Relaxed point defects in Cu2ZnSnTe2Se2 (C2)

Each is one defect in a periodic cell, named by the atoms that it adds and removes. Nearby atoms may have rearranged, and its site needn't be the most stable one. Unless it was free, the lattice is the bulk crystal's, which may come from another functional.

One interstitial Se atom (Cu12Se13Sn6Te12Zn6, charge -2), loosely relaxed in r2SCAN+rVV10:
49
Lattice="-3.9505 8.8227 -5.2636 3.9505 8.8227 5.2636 5.2267 0 -10.509" pbc="T T T"
Se 1.994 7.41 -13.819
Cu 2.731 6.019 -12.004
Cu 2.597 11.869 -11.917
Te 0.719 10.418 -10.937
Zn 5.131 14.882 -10.4
Te 3.179 7.374 -9.913
Te 3.093 13.316 -9.877
Se 3.752 2.799 -9.082
Cu 1.288 8.844 -9.036
Se 6.013 10.25 -8.681
Se 6.515 4.511 -8.55
Se -0.52 7.35 -8.498
Sn 3.902 5.306 -8.027
Sn -2.603 8.78 -7.885
Sn 3.964 11.641 -7.85
Cu 6.413 8.429 -7.225
Se 1.912 10.208 -7.161
Se 1.483 4.39 -6.996
Cu 0.158 11.788 -6.709
Cu -0.131 6.042 -6.539
Te 4.582 7.153 -5.89
Te -1.791 10.413 -5.794
Te 4.842 13.324 -5.819
Zn 2.573 3.127 -5.248
Zn 2.696 8.902 -5.205
Zn 2.794 14.858 -5.216
Te 6.137 9.595 -4.973
Te 0.765 13.292 -4.749
Te 0.514 7.531 -4.612
Cu 5.171 5.945 -3.674
Cu -1.433 8.933 -3.746
Cu 5.217 11.856 -3.744
Se 3.401 4.367 -3.271
Se 3.36 10.322 -3.286
Sn 7.773 8.889 -2.693
Sn 1.353 5.804 -2.622
Sn 1.222 11.637 -2.537
Se -0.725 4.422 -1.962
Se -0.897 10.254 -1.853
Se 5.83 7.289 -1.818
Cu 4.053 8.88 -1.496
Te 2.139 7.469 -0.567
Te 1.936 13.374 -0.458
Zn -0.032 8.876 -0.055
Zn 0.348 3.38 -0.016
Te 4.473 10.376 0.552
Cu 2.951 6.045 1.375
Cu 2.594 11.828 1.458
Se 3.27 7.319 3.326

One interstitial Se atom (Cu12Se13Sn6Te12Zn6), relaxed in r2SCAN+rVV10:
49
Lattice="-3.9505 8.8227 -5.2636 3.9505 8.8227 5.2636 5.2267 0 -10.509" pbc="T T T"
Se 2.073 7.273 -13.811
Cu 2.789 5.902 -11.981
Cu 2.701 11.742 -11.942
Te 0.756 10.366 -11.075
Te 3.265 7.366 -9.95
Te 3.174 13.288 -9.978
Cu 1.607 9.055 -9.089
Se 5.86 4.306 -8.483
Se -0.122 7.534 -8.5
Se 6.034 10.258 -8.518
Sn 3.983 11.704 -7.871
Sn 3.987 17.571 -7.947
Sn 3.825 5.724 -7.791
Se 1.76 4.34 -7.122
Se 1.92 10.331 -7.137
Cu -0.105 11.576 -6.915
Cu 0.072 5.98 -6.67
Cu 6.517 8.901 -6.612
Te -1.987 10.167 -5.89
Te 4.649 7.412 -5.754
Te 4.836 13.3 -5.786
Zn 3.132 15.195 -5.416
Zn 2.589 2.993 -5.234
Zn 2.603 8.947 -5.214
Te 0.518 7.444 -4.651
Te 7.046 10.427 -4.67
Te -0.129 12.775 -4.664
Se 1.473 14.605 -3.867
Cu 5.223 5.88 -3.799
Cu -1.417 8.856 -3.767
Cu 5.114 11.809 -3.724
Se 3.421 4.347 -3.344
Se 3.364 10.246 -3.268
Sn 1.329 17.205 -2.774
Sn 1.357 5.754 -2.619
Sn 1.21 11.522 -2.539
Se -0.706 4.337 -1.973
Se 5.876 7.349 -2.012
Se -0.819 10.094 -1.813
Cu 4.069 8.844 -1.444
Te 2.202 7.347 -0.501
Te 2.108 13.295 -0.541
Zn 0.008 3.018 -0.02
Zn 0.008 14.823 -0.01
Zn 0.126 8.865 0.087
Te 4.495 10.283 0.6
Cu 2.584 11.779 1.433
Cu 2.324 5.929 1.628
Se 3.011 7.34 3.424

One interstitial Se atom (Cu12Se13Sn6Te12Zn6, charge -1, atomic moments summing to 0.7 μB), loosely relaxed in r2SCAN+rVV10:
49
Lattice="-3.9505 8.8227 -5.2636 3.9505 8.8227 5.2636 5.2267 0 -10.509" pbc="T T T"
Se 1.991 7.411 -13.814
Cu 2.705 5.995 -12.008
Cu 2.639 11.869 -11.919
Te 0.746 10.408 -10.974
Zn 5.196 8.875 -10.546
Zn 5.151 14.877 -10.423
Te 3.159 7.368 -9.922
Te 3.097 13.331 -9.886
Se 3.8 2.827 -9.086
Cu 1.265 8.849 -9.048
Se 6.005 10.251 -8.662
Se 6.472 4.528 -8.533
Se -0.531 7.342 -8.503
Sn 3.92 5.369 -8.032
Sn -2.6 8.779 -7.886
Sn 3.952 11.646 -7.861
Cu 6.426 8.474 -7.164
Se 1.903 10.218 -7.181
Se 1.561 4.429 -7.031
Cu 0.153 11.787 -6.72
Cu -0.104 6.021 -6.558
Te 4.567 7.189 -5.888
Te -1.789 10.409 -5.796
Te 4.818 13.302 -5.803
Zn 2.582 3.116 -5.248
Zn 2.668 8.924 -5.212
Zn 2.754 14.821 -5.191
Te 6.243 9.636 -4.909
Te 0.705 13.269 -4.729
Te 0.503 7.533 -4.631
Cu 5.151 5.944 -3.703
Cu -1.437 8.931 -3.747
Cu 5.216 11.835 -3.725
Se 3.393 4.369 -3.272
Se 3.349 10.313 -3.263
Sn 1.342 5.811 -2.647
Sn 7.753 8.801 -2.638
Sn 1.239 11.649 -2.537
Se -0.734 4.428 -1.98
Se -0.855 10.265 -1.87
Se 5.796 7.247 -1.81
Cu 4.05 8.868 -1.479
Te 2.128 7.464 -0.572
Te 1.972 13.355 -0.461
Zn 0.358 3.382 -0.056
Te 4.479 10.376 0.547
Cu 2.915 6.055 1.382
Cu 2.593 11.806 1.464
Se 3.269 7.334 3.325
